Relaxed structures: AuAl with Pd on 6 of 12 Au sites

The cell and atoms relaxed within their starting symmetry. The learned potential PET-MAD chose the sites of any additives.

The crystal (Al4Au2Pd2), relaxed in r2SCAN:
{"group": "Pmc2_1", "cell": {"a": 3.347, "b": 6.471, "c": 5.991}, "sites": [["Al", "2a", 0, 0.1989, 0.8213], ["Al", "2b", 0.5, 0.3298, 0.1832], ["Au", "2b", 0.5, 0.06, 0.5043], ["Pd", "2a", 0, 0.4382, 0.4912]]}
